Relaxed point defects in AsP2B3 (Cc)

Each is one defect in a periodic cell, named by the atoms that it adds and removes. Nearby atoms may have rearranged, and its site needn't be the most stable one. Unless it was free, the lattice is the bulk crystal's, which may come from another functional.

One interstitial As atom (As13B36P24, charge -1), loosely relaxed in r2SCAN+rVV10:
73
Lattice="0 -9.7808 0 6.5889 -4.8904 5.3257 -3.7588 0 10.644" pbc="T T T"
As 1.879 -5.705 2.646
As -0.927 -0.829 2.629
P 1.903 -8.962 2.669
P 1.896 -2.415 2.675
P -0.972 -4.024 2.758
B 3.748 -8.877 3.307
B 0.901 -7.404 3.346
B 0.907 -3.992 3.277
B 3.745 -12.301 3.384
B 1.014 -10.581 3.352
B 3.827 -5.692 3.368
As 6.581 -13.773 5.339
P 0.929 -10.58 5.324
As -1.874 -9.008 5.308
P 0.897 -7.32 5.33
P -1.88 -5.696 5.322
P 3.755 -5.692 5.337
As 0.894 -4.081 5.323
P 3.636 -12.313 5.373
As 3.628 -8.837 5.363
P 6.575 -7.384 5.353
P 5.484 -10.53 5.516
B -0.069 -5.767 5.932
B 5.631 -5.777 5.924
B 2.754 -10.652 5.958
B 0.061 -8.965 6.007
B 2.7 -7.179 6.035
B 2.801 -4.13 6.031
B -0.038 -2.363 6.005
B 5.369 -12.287 6.229
B 5.517 -8.799 6.194
P -2.756 -7.366 7.817
P -2.75 -4.019 7.891
As 2.832 -10.601 7.996
P 0.039 -8.974 7.981
P 2.814 -7.287 8.005
As 0.015 -5.709 7.981
P 2.82 -4.095 8.002
P 0.019 -2.407 7.979
As -2.828 -0.827 8.026
P 5.6 -12.247 8.105
B 4.671 -13.845 8.633
B 1.878 -8.894 8.61
B -0.92 -7.415 8.648
B -0.931 -3.984 8.589
B 1.864 -12.29 8.676
B -0.863 -10.582 8.687
B 4.772 -10.578 8.714
B 4.67 -7.347 8.714
B 1.948 -5.694 8.71
As -3.006 -6.198 10.122
P 1.922 -12.236 10.648
P 4.707 -7.311 10.65
As -0.83 -3.99 10.645
P -0.918 -10.581 10.662
As 1.943 -8.972 10.656
P -0.775 -7.387 10.669
P 1.914 -5.698 10.681
B 3.782 -12.204 11.227
B 0.937 -10.662 11.287
B -1.784 -8.945 11.346
B 3.884 -8.936 11.286
B 3.742 -5.772 11.314
B -1.544 -5.729 11.297
B -1.901 -2.372 11.346
B 1.024 -7.308 11.358
B 1.078 -4.047 11.351
P 0.961 -7.314 13.327
P 0.96 -4.07 13.323
As 1.005 -10.6 13.368
B 3.07 -10.575 13.612
B 2.81 -13.763 13.919
B 2.806 -7.426 14.016

One interstitial As atom (As13B36P24, charge -3), loosely relaxed in r2SCAN+rVV10:
73
Lattice="0 -9.7808 0 6.5889 -4.8904 5.3257 -3.7588 0 10.644" pbc="T T T"
As 0.027 -8.956 0.047
P 1.904 -2.463 2.642
P 1.903 -9.006 2.681
P -0.923 -7.338 2.665
P -0.919 -4.096 2.657
As -0.933 -0.83 2.654
As 1.864 -5.814 2.753
B 3.764 -12.331 3.342
B 1.036 -10.612 3.348
B 3.754 -8.913 3.282
B 0.934 -4.047 3.262
B 0.89 -7.478 3.42
B 3.845 -5.71 3.374
P 3.781 -12.275 5.32
P 0.968 -10.591 5.297
As -1.847 -8.969 5.32
As 3.778 -8.965 5.33
P 6.491 -7.262 5.345
P -1.852 -5.729 5.321
P 3.74 -5.695 5.344
As 0.959 -4.087 5.32
P -1.823 -2.504 5.294
P 0.928 -7.386 5.374
B 2.811 -10.689 5.929
B 5.538 -5.727 5.943
B 5.635 -12.151 6.008
B 0.078 -8.984 6.029
B 5.735 -8.954 6.025
B 2.787 -7.267 6.02
B -0.019 -5.79 5.97
B 2.878 -4.091 6.013
B 0.024 -2.376 5.953
P 0.034 -2.377 7.907
As 2.834 -10.626 7.978
P 0.001 -8.969 7.982
P -2.799 -7.323 8
P 2.836 -7.319 7.985
P 2.839 -4.099 7.995
As -2.787 -0.838 7.993
As -0.002 -5.693 8.066
B -1.015 -3.887 8.322
B 4.69 -13.791 8.603
B 1.847 -8.909 8.571
B 1.856 -12.327 8.674
B -0.849 -10.584 8.685
B 4.795 -10.615 8.677
B -0.977 -7.42 8.698
B 4.695 -7.417 8.657
B 1.993 -5.699 8.706
As -1.745 -3.671 10.157
As 1.869 -8.99 10.601
P -3.699 -5.691 10.647
P 1.901 -12.295 10.656
P -0.918 -10.588 10.654
P -0.97 -7.521 10.687
P 2.082 -5.754 10.685
As -0.316 -5.071 10.922
B 3.81 -9.001 11.232
B 3.755 -12.171 11.335
B 0.924 -10.711 11.263
B 0.929 -7.279 11.344
B 3.875 -5.827 11.266
B -1.787 -9.054 11.365
B -1.996 -6.123 11.442
B -2.02 -2.164 11.354
B 1.334 -4.143 11.489
P 3.728 -8.963 13.156
As 0.97 -10.628 13.307
P 0.941 -7.32 13.302
P 1.049 -4.113 13.393
B 2.863 -13.793 13.999
B 2.933 -10.588 13.979
B 2.779 -7.391 13.97

One interstitial As atom (As13B36P24, charge +2, atomic moments summing to 0.5 μB), loosely relaxed in r2SCAN+rVV10:
73
Lattice="0 -9.7808 0 6.5889 -4.8904 5.3257 -3.7588 0 10.644" pbc="T T T"
P 0.01 -2.431 0.036
As 0.017 -8.969 0.068
As 0.036 -5.651 0.097
P 1.88 -8.945 2.688
P -0.944 -7.313 2.733
As 1.886 -5.71 2.706
P -0.933 -4.048 2.709
P 1.849 -2.402 2.677
As -0.926 -0.812 2.691
B 3.712 -8.801 3.322
B 0.918 -3.997 3.308
B 1.019 -10.563 3.39
B 0.909 -7.391 3.385
B 3.81 -5.72 3.422
B 3.581 -12.406 3.535
As -1.861 -8.951 5.345
P -1.85 -5.676 5.342
P -1.861 -2.436 5.346
P 0.955 -10.572 5.358
As 3.769 -8.945 5.361
P 0.951 -7.34 5.355
P 3.778 -5.698 5.381
As 0.936 -4.055 5.357
P 3.674 -12.293 5.498
B 2.787 -10.649 5.992
B 0.081 -8.954 6.038
B 2.8 -7.26 6.037
B -0.015 -5.761 5.962
B 5.632 -5.766 5.977
B -0.014 -2.358 6.037
B 5.574 -12.207 6.098
B 5.686 -8.875 6.082
B 2.847 -4.126 6.111
P -2.664 -7.306 7.938
As 2.848 -10.592 8.028
P 0.05 -8.96 8.001
P 2.849 -7.296 8.007
As 0.043 -5.692 8.003
P -2.762 -3.997 7.974
P 0.031 -2.404 8.009
As -2.787 -0.843 7.992
P 2.838 -4.087 8.055
B 4.69 -13.787 8.643
B 1.892 -8.873 8.595
B -0.928 -3.986 8.618
B 1.88 -12.284 8.702
B -0.849 -10.571 8.684
B 4.789 -10.571 8.708
B -0.875 -7.387 8.699
B 4.693 -7.379 8.708
B 1.97 -5.697 8.715
P -0.932 -10.565 10.639
As 1.936 -8.893 10.62
P 1.915 -12.227 10.672
P -0.896 -7.344 10.675
P 1.908 -5.694 10.667
As -0.914 -4.036 10.656
B 0.941 -10.617 11.151
B 3.777 -12.139 11.322
B 3.864 -8.941 11.345
B -1.79 -5.756 11.319
B 3.75 -5.757 11.287
B 1.023 -4.064 11.319
B -1.883 -2.355 11.348
B -1.786 -8.951 11.362
B 0.941 -7.25 11.365
As 0.984 -10.29 13.092
P 0.957 -7.273 13.341
P 0.931 -4.204 13.256
B 2.833 -13.766 13.95
B 2.994 -10.539 13.965
B 2.807 -7.38 14.032
P 1.684 -12.08 14.159

One interstitial B atom (As12B37P24, charge +1), relaxed in r2SCAN+rVV10:
73
Lattice="0 -9.7808 0 6.5889 -4.8904 5.3257 -3.7588 0 10.644" pbc="T T T"
As 0.018 -8.916 0.023
P 1.808 -8.895 2.717
As 1.858 -5.682 2.672
P 1.88 -2.418 2.661
B 3.759 -8.956 3.198
B 0.894 -3.977 3.277
B 3.73 -12.307 3.357
B 1.008 -10.596 3.353
B 0.858 -7.348 3.383
B 3.803 -5.645 3.378
P 3.762 -12.234 5.328
P 0.945 -10.578 5.324
P 6.57 -10.563 5.326
As 3.741 -8.917 5.297
P 6.577 -7.339 5.325
P -1.878 -5.696 5.327
P 3.767 -5.664 5.341
As 0.932 -4.048 5.324
P 0.922 -7.33 5.351
B 2.797 -10.646 5.918
B -0.034 -5.76 5.95
B 5.632 -5.747 5.944
B 5.611 -12.128 6.025
B 0.061 -8.964 6.022
B 5.689 -8.946 6.002
B 2.782 -7.234 6.009
B 2.878 -4.06 6.027
B -0.035 -2.368 6.005
P 5.614 -12.175 8
As 2.82 -10.597 7.97
P 0.009 -8.983 7.995
P 5.634 -8.948 7.984
P -2.816 -7.318 7.991
P 2.814 -7.306 7.989
As -0.007 -5.714 7.995
As 5.643 -5.702 7.987
P -2.819 -4.09 7.981
P 2.823 -4.075 7.996
P 0 -2.428 7.977
B 4.672 -13.776 8.606
B 1.859 -8.902 8.586
B -0.974 -4.004 8.601
B 1.852 -12.293 8.666
B -0.873 -10.609 8.67
B 4.755 -10.567 8.681
B -0.961 -7.422 8.668
B 4.665 -7.39 8.676
B 1.936 -5.701 8.69
As 4.702 -13.845 10.649
P 1.895 -12.257 10.645
P -0.913 -10.638 10.632
As 1.908 -8.98 10.627
As -0.943 -4.037 10.644
P 4.7 -7.352 10.652
P -0.982 -7.256 10.664
P 1.873 -5.694 10.665
B 3.744 -12.159 11.337
B 0.934 -10.689 11.254
B -1.726 -9.019 11.349
B 3.841 -8.975 11.339
B 0.926 -7.324 11.329
B 3.727 -5.777 11.27
B -1.939 -5.707 11.273
B -1.915 -2.376 11.328
B 1.003 -4.076 11.35
B -0.466 -8.186 12.306
As 0.968 -10.663 13.3
P 0.914 -7.231 13.339
As 3.761 -5.719 13.313
P 0.953 -4.065 13.328
B 2.812 -13.786 13.942
B 2.904 -10.599 14.005
B 2.8 -7.421 13.991

P in place of one B atom (As12B35P25, charge +2), loosely relaxed in r2SCAN+rVV10:
72
Lattice="0 -9.7808 0 6.5889 -4.8904 5.3257 -3.7588 0 10.644" pbc="T T T"
P 1.889 -8.968 2.668
As 1.884 -5.722 2.667
P 1.876 -2.431 2.854
B 3.734 -8.897 3.276
B 0.907 -7.405 3.346
B 0.894 -4.035 3.296
B 3.765 -12.296 3.375
B 0.985 -10.565 3.379
B 3.827 -5.699 3.357
P 3.769 -12.244 5.35
P 0.939 -10.582 5.346
As 3.737 -8.955 5.321
P 0.937 -7.354 5.322
P 6.404 -7.365 5.265
P -1.877 -5.702 5.321
P 3.745 -5.692 5.326
As 0.935 -4.065 5.344
P -1.88 -2.467 5.325
B 2.791 -10.665 5.944
B -0.03 -5.778 5.928
B 5.59 -5.748 5.947
B 5.621 -12.16 6.022
B 0.061 -8.962 6.011
B 5.682 -8.999 6.026
B 2.784 -7.263 6.012
B 2.884 -4.076 6.022
B -0.034 -2.373 6.008
P 5.645 -12.205 7.992
As 2.825 -10.606 7.986
P 0.014 -8.954 7.972
P 5.639 -8.97 7.996
P 2.822 -7.314 7.985
As 0.013 -5.729 7.967
As 5.634 -5.72 7.992
P 2.832 -4.079 7.991
P 0.011 -2.422 7.978
B 4.68 -13.787 8.601
B -0.868 -10.582 8.635
B 1.859 -8.897 8.594
B -0.965 -4.007 8.555
B 1.859 -12.294 8.668
B 4.769 -10.594 8.679
B -0.975 -7.404 8.664
B 4.67 -7.406 8.676
B 1.955 -5.699 8.675
As 4.708 -13.844 10.644
P 1.899 -12.244 10.64
P -0.836 -10.454 10.582
As 1.902 -8.938 10.636
P -0.939 -7.355 10.638
P 1.909 -5.71 10.644
As -0.841 -4.211 10.572
B 3.743 -12.158 11.332
B 0.958 -10.658 11.268
B 3.841 -8.972 11.336
B -1.823 -8.949 11.341
B 0.911 -7.264 11.325
B -1.923 -5.799 11.268
B 3.752 -5.776 11.26
B 1.054 -4.082 11.349
P -1.912 -2.384 11.334
P 3.765 -12.205 13.304
As 0.947 -10.6 13.311
P 3.767 -8.978 13.302
P 0.925 -7.313 13.293
As 3.764 -5.71 13.301
P 0.953 -4.086 13.317
B 2.803 -13.786 13.919
B 2.893 -10.594 13.997
B 2.785 -7.406 13.955
As 2.824 -13.843 15.958
P 2.826 -10.596 15.964

P in place of one B atom (As12B35P25, charge +1, atomic moments summing to 0.4 μB), loosely relaxed in r2SCAN+rVV10:
72
Lattice="0 -9.7808 0 6.5889 -4.8904 5.3257 -3.7588 0 10.644" pbc="T T T"
P 1.89 -8.976 2.663
P -0.937 -7.32 2.667
As 1.88 -5.718 2.663
P 1.892 -2.439 2.875
B 3.735 -8.902 3.275
B 0.915 -7.409 3.346
B 0.895 -4.033 3.3
B 3.768 -12.299 3.383
B 0.995 -10.572 3.379
B 3.825 -5.7 3.355
P 6.342 -7.404 5.239
P 0.938 -10.588 5.345
P 6.583 -10.601 5.322
As -1.877 -8.955 5.319
As 3.726 -8.971 5.321
P 0.94 -7.356 5.32
P -1.875 -5.702 5.323
P 3.742 -5.696 5.325
As 0.929 -4.068 5.344
P -1.877 -2.465 5.327
P 3.773 -12.25 5.354
B 2.78 -10.68 5.942
B -0.033 -5.784 5.935
B 5.583 -5.768 5.937
B 5.628 -12.169 6.025
B 0.067 -8.962 6.009
B 5.661 -9.016 6.022
B 2.785 -7.268 6.01
B 2.881 -4.078 6.021
B -0.035 -2.372 6.009
As 2.828 -10.607 7.984
P 5.639 -8.977 7.994
P 0.014 -8.95 7.969
P 2.824 -7.315 7.986
As 0.007 -5.723 7.972
As 5.646 -5.73 7.984
P 2.834 -4.082 7.99
P 0.01 -2.417 7.98
B 4.686 -13.795 8.599
B -0.856 -10.57 8.636
B 1.862 -8.896 8.595
B -0.969 -3.996 8.564
B 1.86 -12.295 8.667
B 4.771 -10.596 8.68
B -0.975 -7.4 8.664
B 4.672 -7.411 8.676
B 1.954 -5.699 8.678
P 1.896 -12.24 10.64
P -0.787 -10.419 10.57
As -3.756 -8.968 10.638
As 1.919 -8.929 10.639
P -0.941 -7.346 10.636
P 1.905 -5.702 10.648
As -0.87 -4.163 10.589
B 3.742 -12.158 11.332
B 0.979 -10.642 11.264
B 3.855 -8.964 11.335
B -1.808 -8.945 11.335
B 0.907 -7.261 11.319
B -1.922 -5.781 11.265
B 3.749 -5.775 11.263
B 1.039 -4.072 11.349
P -1.945 -2.327 11.346
P 3.765 -12.207 13.304
As 0.952 -10.605 13.308
P 3.768 -8.975 13.302
P 0.92 -7.313 13.286
As 3.769 -5.719 13.307
P 0.953 -4.086 13.318
B 2.805 -13.792 13.921
B 2.767 -7.415 13.949
B 2.894 -10.594 13.998

As in place of one B atom (As13B35P24, charge +2), loosely relaxed in r2SCAN+rVV10:
72
Lattice="0 -9.7808 0 6.5889 -4.8904 5.3257 -3.7588 0 10.644" pbc="T T T"
P 1.891 -8.97 2.666
P -0.939 -7.315 2.668
As 1.884 -5.718 2.664
P 1.879 -2.432 2.919
B 3.732 -8.897 3.275
B 0.911 -7.405 3.344
B 0.891 -4.038 3.312
B 3.771 -12.296 3.391
B 0.983 -10.562 3.394
B 3.824 -5.699 3.355
P 6.343 -7.371 5.24
As 3.726 -8.962 5.321
P 0.938 -7.354 5.317
P -1.876 -5.702 5.32
P 3.734 -5.687 5.326
P -1.876 -2.467 5.327
P 3.776 -12.245 5.36
P 0.933 -10.577 5.355
As 0.929 -4.069 5.354
B 2.786 -10.669 5.948
B -0.03 -5.784 5.927
B 5.575 -5.747 5.943
B 5.626 -12.161 6.027
B 0.062 -8.956 6.011
B 5.666 -9.005 6.023
B 2.782 -7.263 6.011
B 2.879 -4.074 6.025
B -0.035 -2.372 6.011
As 2.826 -10.606 7.988
P 5.639 -8.967 7.997
P 0.016 -8.947 7.966
P 2.824 -7.313 7.984
As 0.014 -5.733 7.961
As 5.636 -5.722 7.991
P 2.833 -4.079 7.992
P 0.012 -2.421 7.98
B -0.96 -4.014 8.547
B 4.682 -13.788 8.601
B -0.861 -10.573 8.627
B 1.86 -8.895 8.594
B 1.86 -12.294 8.669
B 4.772 -10.593 8.679
B -0.978 -7.403 8.663
B 4.671 -7.405 8.677
B 1.957 -5.699 8.675
As 4.709 -13.845 10.644
P 1.9 -12.243 10.639
P -0.804 -10.411 10.561
As 1.912 -8.933 10.636
P -0.944 -7.354 10.636
P 1.918 -5.712 10.645
As -0.814 -4.251 10.551
B 3.743 -12.158 11.33
B 0.97 -10.649 11.266
B 3.847 -8.97 11.336
B -1.818 -8.943 11.336
B 0.908 -7.262 11.319
B -1.921 -5.804 11.264
B 3.757 -5.779 11.262
B 1.064 -4.087 11.348
As -1.915 -2.389 11.335
P 3.763 -12.205 13.302
As 0.944 -10.599 13.31
P 3.766 -8.979 13.302
P 0.918 -7.312 13.282
As 3.764 -5.711 13.304
P 0.952 -4.086 13.317
B 2.802 -13.786 13.918
B 2.772 -7.408 13.943
B 2.891 -10.596 13.995
As 2.825 -13.846 15.957
P 2.825 -10.596 15.962

As in place of one B atom (As13B35P24, charge +1, atomic moments summing to 0.4 μB), loosely relaxed in r2SCAN+rVV10:
72
Lattice="0 -9.7808 0 6.5889 -4.8904 5.3257 -3.7588 0 10.644" pbc="T T T"
P 1.889 -8.979 2.661
P -0.932 -7.319 2.67
As 1.88 -5.716 2.659
P 1.89 -2.445 2.965
B 3.733 -8.903 3.273
B 0.919 -7.408 3.342
B 0.89 -4.042 3.318
B 3.775 -12.3 3.401
B 0.991 -10.57 3.398
B 3.823 -5.7 3.353
P 6.28 -7.397 5.213
P 6.584 -10.598 5.322
As -1.876 -8.955 5.318
As 3.718 -8.973 5.321
P 0.942 -7.356 5.315
P -1.874 -5.704 5.324
P 3.732 -5.687 5.325
P -1.871 -2.466 5.328
P 3.779 -12.249 5.365
P 0.932 -10.581 5.354
As 0.921 -4.076 5.354
B 2.777 -10.68 5.945
B -0.033 -5.793 5.936
B 5.568 -5.76 5.935
B 5.632 -12.166 6.032
B 0.068 -8.953 6.009
B 5.651 -9.017 6.021
B 2.784 -7.265 6.01
B 2.873 -4.075 6.023
B -0.033 -2.373 6.011
As 2.828 -10.606 7.986
P 5.64 -8.975 7.995
P 0.016 -8.941 7.961
P 2.826 -7.313 7.985
As 0.007 -5.73 7.965
As 5.646 -5.729 7.985
P 2.835 -4.082 7.991
P 0.009 -2.418 7.98
B 4.687 -13.794 8.599
B -0.85 -10.561 8.621
B 1.862 -8.894 8.595
B -0.962 -4.006 8.557
B 1.861 -12.295 8.667
B 4.772 -10.596 8.681
B -0.978 -7.4 8.663
B 4.674 -7.41 8.677
B 1.954 -5.699 8.677
P -0.76 -10.365 10.539
P 1.896 -12.242 10.639
As 1.927 -8.927 10.639
P -0.948 -7.346 10.635
P 1.916 -5.707 10.648
As -0.833 -4.217 10.569
B 3.741 -12.159 11.33
B 0.986 -10.637 11.261
B 3.859 -8.964 11.337
B -1.807 -8.937 11.332
B 0.903 -7.26 11.312
B -1.918 -5.787 11.26
B 3.757 -5.778 11.261
B 1.053 -4.083 11.347
As -1.936 -2.347 11.344
P 3.763 -12.206 13.302
As 0.948 -10.607 13.306
P 3.769 -8.974 13.303
P 0.914 -7.313 13.274
As 3.77 -5.718 13.305
P 0.953 -4.087 13.318
B 2.804 -13.792 13.92
B 2.758 -7.412 13.936
B 2.891 -10.594 13.996
As 2.831 -13.855 15.963

B in place of one P atom (As24B73P47, charge -2), relaxed in r2SCAN+rVV10:
144
Lattice="-10.3477 4.8904 5.3183 -4.7095 4.8904 -10.6477 -7.5249 -9.7808 5.3195" pbc="T T T"
P -8.48 2.461 -7.982
As -5.65 4.068 -7.993
P -8.464 5.706 -7.988
B -9.45 0.885 -7.366
B -6.624 2.379 -7.299
B -9.347 4.083 -7.294
As -12.249 -4.012 -5.319
P -9.452 -2.435 -5.319
B -12.23 -0.811 -5.323
As -9.446 0.793 -5.323
P -12.247 2.375 -5.318
P -6.598 2.422 -5.322
P -9.412 4.071 -5.323
As -12.239 5.711 -5.33
B -10.536 -0.888 -4.769
B -13.137 -2.241 -4.688
B -13.035 0.677 -4.683
B -13.196 3.985 -4.721
B -7.561 4.008 -4.713
B -7.482 0.808 -4.636
B -10.39 2.504 -4.648
B -4.743 2.515 -4.634
B -10.289 5.697 -4.633
B -13.208 7.404 -4.64
P -10.352 -4.072 -2.666
P -13.171 -2.41 -2.706
P -7.54 -2.422 -2.664
As -15.991 -0.826 -2.677
As -10.367 -0.831 -2.717
As -4.709 -0.827 -2.666
P -13.163 0.796 -2.707
P -7.53 0.809 -2.664
P -1.876 0.82 -2.652
P -15.998 2.461 -2.67
P -10.358 2.457 -2.671
P -4.703 2.466 -2.658
As -13.176 4.053 -2.676
As -7.529 4.061 -2.668
P -15.994 5.702 -2.665
P -10.349 5.702 -2.662
P -13.178 7.357 -2.663
B -14.136 -3.991 -2.061
B -16.968 0.88 -2.055
B -11.325 0.872 -2.06
B -14.143 5.769 -2.054
B -11.228 -5.697 -1.968
B -8.503 -4.006 -2.046
B -16.97 -2.512 -1.982
B -11.331 -2.506 -1.983
B -5.684 -2.515 -1.973
B -14.042 -0.81 -1.977
B -8.422 -0.81 -1.975
B -5.68 0.885 -2.048
B -14.141 2.357 -1.988
B -8.506 2.374 -1.977
B -16.875 4.077 -1.975
B -11.227 4.075 -1.973
P -11.283 -5.702 0.003
As -14.115 -4.061 -0.016
As -8.468 -4.065 0
P -16.943 -2.464 -0.006
P -11.295 -2.465 -0.01
P -5.652 -2.468 0.005
P -19.763 -0.805 -0.003
P -14.111 -0.812 -0.01
P -8.466 -0.814 -0.005
P -2.814 -0.806 0.004
As -16.947 0.834 -0.009
As -11.293 0.826 -0.019
As -5.64 0.829 -0.002
P -14.119 2.422 -0.011
P -8.473 2.425 -0.001
P -16.94 4.079 -0.004
P -11.288 4.078 -0.002
As -14.115 5.718 -0.009
B -9.44 -5.773 0.631
B -17.911 -0.883 0.606
B -12.262 -0.884 0.608
B -6.616 -0.882 0.614
B -0.96 -0.868 0.609
B -15.087 4.004 0.606
B -9.438 4.007 0.614
B -12.169 -4.08 0.692
B -6.523 -4.083 0.714
B -15.089 -2.376 0.681
B -9.445 -2.377 0.688
B -3.796 -2.372 0.689
B -20.643 0.815 0.681
B -14.994 0.807 0.688
B -9.347 0.807 0.69
B -3.687 0.825 0.689
B -17.932 2.518 0.678
B -12.266 2.511 0.682
B -6.619 2.515 0.685
B -12.167 5.7 0.695
As -9.368 -5.718 2.686
P -12.219 -4.08 2.661
P -6.597 -4.11 2.693
P -15.057 -2.426 2.657
P -9.41 -2.434 2.664
As -17.879 -0.826 2.652
As -12.231 -0.829 2.651
As -6.589 -0.837 2.66
P -15.053 0.813 2.658
P -9.405 0.811 2.66
P -12.235 2.467 2.657
P -6.59 2.466 2.662
As -9.413 4.071 2.66
B -16.024 -4.008 3.273
B -10.375 -4.018 3.28
B -18.85 -2.515 3.348
B -13.204 -2.518 3.345
B -13.202 0.882 3.271
B -7.555 0.88 3.273
B -10.38 2.376 3.346
B -10.378 -7.395 3.353
B -13.107 -5.7 3.352
B -7.556 -2.525 3.355
B -15.931 -0.811 3.355
B -10.282 -0.815 3.352
B -13.106 4.084 3.352
B -7.456 -5.701 3.512
P -10.309 -7.339 5.328
P -13.16 -5.701 5.322
As -15.998 -4.057 5.32
As -10.303 -4.078 5.324
P -18.82 -2.46 5.326
P -13.169 -2.467 5.321
P -15.992 -0.811 5.327
P -10.341 -0.821 5.322
As -13.172 0.826 5.316
P -10.353 2.431 5.322
B -11.31 -5.773 5.926
B -14.14 -0.887 5.936
B -14.047 -4.084 6.013
B -16.97 -2.373 6.027
B -11.313 -2.394 6.001
B -11.22 0.806 6.012
P -14.11 -4.073 7.984
P -16.954 -2.394 8.012
As -14.118 -0.828 7.982
B -17.899 -3.999 8.602
B -14.987 -5.699 8.674
B -15.093 -2.517 8.673

B in place of one As atom (As23B73P48, charge -2), relaxed in r2SCAN+rVV10:
144
Lattice="-10.3477 4.8904 5.3183 -4.7095 4.8904 -10.6477 -7.5249 -9.7808 5.3195" pbc="T T T"
P -8.469 2.47 -7.99
As -5.637 4.086 -8.049
P -8.462 5.704 -7.99
B -9.441 0.887 -7.378
B -6.612 2.398 -7.312
B -9.347 4.084 -7.295
B -12.237 -4.059 -5.336
P -9.468 -2.501 -5.32
P -12.239 -0.873 -5.322
As -9.419 0.822 -5.332
P -12.242 2.413 -5.326
P -6.592 2.431 -5.333
P -9.411 4.08 -5.324
As -12.243 5.725 -5.328
B -10.505 -4.081 -4.708
B -13.103 -2.562 -4.717
B -10.388 -0.89 -4.723
B -13.204 4.003 -4.714
B -7.561 4.008 -4.711
B -13.103 0.779 -4.64
B -7.469 0.813 -4.636
B -10.388 2.513 -4.639
B -4.742 2.515 -4.635
B -10.293 5.7 -4.632
B -13.216 7.412 -4.645
P -10.381 -4.08 -2.718
P -13.165 -2.453 -2.719
P -7.543 -2.429 -2.669
As -15.994 -0.833 -2.676
As -10.359 -0.836 -2.676
As -4.703 -0.829 -2.663
P -13.172 0.802 -2.67
P -7.527 0.814 -2.662
P -16.004 2.466 -2.666
P -10.357 2.465 -2.662
P -4.705 2.463 -2.66
As -13.177 4.063 -2.668
As -7.531 4.064 -2.666
P -15.994 5.713 -2.666
P -10.351 5.705 -2.66
P -13.184 7.364 -2.667
P -1.839 0.814 -2.61
B -14.136 -4.011 -2.058
B -8.529 -4.007 -2.071
B -16.97 0.878 -2.056
B -11.323 0.878 -2.053
B -11.238 -5.691 -1.974
B -16.973 -2.519 -1.982
B -11.334 -2.527 -1.983
B -5.687 -2.514 -1.976
B -14.04 -0.835 -1.991
B -8.411 -0.81 -1.972
B -5.678 0.882 -2.048
B -14.149 2.37 -1.98
B -8.505 2.377 -1.969
B -16.876 4.086 -1.975
B -11.229 4.081 -1.963
B -14.144 5.777 -2.047
P -11.29 -5.702 -0.008
As -14.12 -4.062 -0.018
As -8.476 -4.063 -0.021
P -16.955 -2.457 -0.007
P -11.299 -2.467 -0.011
P -5.64 -2.46 0
P -19.808 -0.776 -0.002
P -14.112 -0.818 -0.015
P -8.466 -0.811 -0.001
P -2.762 -0.785 0.008
As -16.951 0.827 -0.01
As -11.295 0.829 -0.008
As -5.641 0.829 -0.002
P -14.121 2.424 -0.003
P -8.476 2.434 0.011
P -16.945 4.074 -0.005
P -11.285 4.084 0.011
As -14.108 5.717 0.002
B -0.861 -0.689 0.535
B -9.442 -5.773 0.614
B -17.94 -0.877 0.601
B -12.264 -0.886 0.607
B -6.616 -0.882 0.611
B -15.092 4.006 0.611
B -9.442 4.012 0.642
B -12.172 -4.082 0.689
B -6.523 -4.078 0.691
B -15.096 -2.376 0.681
B -9.446 -2.378 0.682
B -3.776 -2.353 0.682
B -14.996 0.803 0.685
B -9.345 0.81 0.695
B -3.693 0.809 0.686
B -17.942 2.508 0.674
B -12.267 2.516 0.689
B -6.62 2.513 0.689
B -12.159 5.7 0.724
As -17.889 -0.825 2.646
As -9.405 -5.726 2.659
P -12.228 -4.079 2.658
P -6.584 -4.082 2.662
P -15.063 -2.424 2.658
P -9.414 -2.426 2.658
As -12.234 -0.825 2.651
As -6.588 -0.827 2.657
P -15.053 0.812 2.659
P -9.408 0.82 2.664
P -12.231 2.473 2.666
P -6.594 2.471 2.664
As -9.434 4.103 2.701
B -16.027 -4.008 3.277
B -10.377 -4.012 3.27
B -18.857 -2.514 3.348
B -13.207 -2.514 3.345
B -7.56 -2.517 3.346
B -13.202 0.888 3.272
B -7.557 0.883 3.274
B -10.382 -7.415 3.353
B -13.107 -5.703 3.353
B -7.455 -5.705 3.36
B -15.939 -0.81 3.354
B -10.284 -0.807 3.352
B -10.375 2.385 3.352
B -13.106 4.09 3.359
P -10.298 -7.379 5.324
P -13.155 -5.707 5.323
As -15.998 -4.063 5.324
As -10.345 -4.069 5.315
P -18.82 -2.467 5.326
P -13.176 -2.464 5.321
P -15.995 -0.817 5.329
P -10.345 -0.798 5.323
As -13.168 0.837 5.317
P -10.361 2.49 5.324
B -11.297 -5.797 5.927
B -14.141 -0.879 5.934
B -14.044 -4.085 6.017
B -16.973 -2.383 6.036
B -11.32 -2.373 6.005
B -11.217 0.84 6.01
P -14.116 -4.08 7.988
P -16.96 -2.46 8.026
As -14.117 -0.834 7.979
B -14.999 -5.704 8.679
B -15.095 -2.514 8.674
B -17.908 -4.004 8.827
